Triclinic MnTa2F12 from first principles

The starting structure is a guess, made by putting other elements into another crystal's structure, and relaxing or resizing it with learned potentials.

The geometry is from r2SCAN+rVV10 (our DFT code, 500 eV cutoff) under symmetry constraints. Single-point runs followed with the hybrid HSE06 (our DFT code). Values from rVV10 (our DFT code) follow a separate relaxation.

Computing times, on virtual CPUs of a shared AMD EPYC server
Method | k-points | One run
r2SCAN+rVV10 (our DFT code) | 6×6×3 | 2.3 min on 2 CPUs
r2SCAN+rVV10 (VASP) | 6×6×3 | not given
rVV10 (our DFT code) | 6×6×3 | 2.2 min on 1 CPU
r2SCAN+rVV10 (our DFT code, second run) | 6×6×3 | 45 s on 2 CPUs
HSE06 (our DFT code) | 3×3×2 | 86 s on 2 CPUs
HSEsol (our DFT code) | 3×3×2 | 65 s on 2 CPUs
PBEsol+DMFT (w2dynamics) | 8×8×4 | not given
One run is the wall time to compute the 15-atom cell from scratch, at fixed geometry with those k-points, plus any analysis of its bands, orbitals and charges, which differs between methods. Semilocal runs correct the energies, forces and stresses of HSE06 (our DFT code) and HSEsol (our DFT code) for a coarse k-mesh, and a single run's time leaves them out. DMFT's k-points and times are for primitive cells, which can have fewer atoms, and one run covers its bands and all the iterations of its loop.

The formation energy's elemental references include antiferromagnetic fcc Mn. The HSE06 k-mesh is coarse, which can put its gap about 0.05 eV off. The spins were started parallel, and another order may lie lower.

Property | r2SCAN+rVV10 | HSE06 | rVV10
Band gap (eV) | 3.38 | 5.37 | 2.49
Formation energy (eV/atom) | −3.412 | n/a | −3.181
Spin moment per atom (μB) | 0.33 | 0.33 | 0.33
Volume per atom (Å³) | 13.53 | n/a | 14.19
Bulk modulus (GPa) | n/a | n/a | 19
Shear modulus (GPa) | n/a | n/a | 12

In r2SCAN+rVV10 the valence edge is mainly Mn d; the conduction edge is mainly Ta d. Dynamical mean-field theory (PBEsol+DMFT in w2dynamics; U = 6.8 eV and J = 0.76 eV on Mn d; a static U of 12 eV on F p) describes the paramagnet at 600 K. Such results depend on U and J, and a gap is typically 0.6 eV off. The paramagnet is an insulator, whose states are 83% Mn d just below the gap and 0% just above. It has a gap of about 4.3 eV and unscreened d moments of up to 4.9 μB.

At 0 K, rVV10 finds no imaginary vibration at the zone centre.

{"space_group": "P-1 (No. 2)", "abc_angstrom": [4.989, 5.456, 8.722], "angles": [105.45, 90.04, 116.47], "sites": [["F", "2i", 0.0294, 0.7383, 0.453], ["F", "2i", 0.0039, 0.2661, 0.8642], ["F", "2i", 0.9346, 0.2709, 0.2027], ["F", "2i", 0.4643, 0.2639, 0.07], ["F", "2i", 0.4488, 0.2529, 0.7087], ["F", "2i", 0.4659, 0.2669, 0.3723], ["Mn", "1a", 0, 0, 0], ["Ta", "2i", 0.2594, 0.4821, 0.7259]]}

Ta has 6 F at 1.85 to 1.99 Å; Mn has 6 F at 2.09 to 2.11 Å.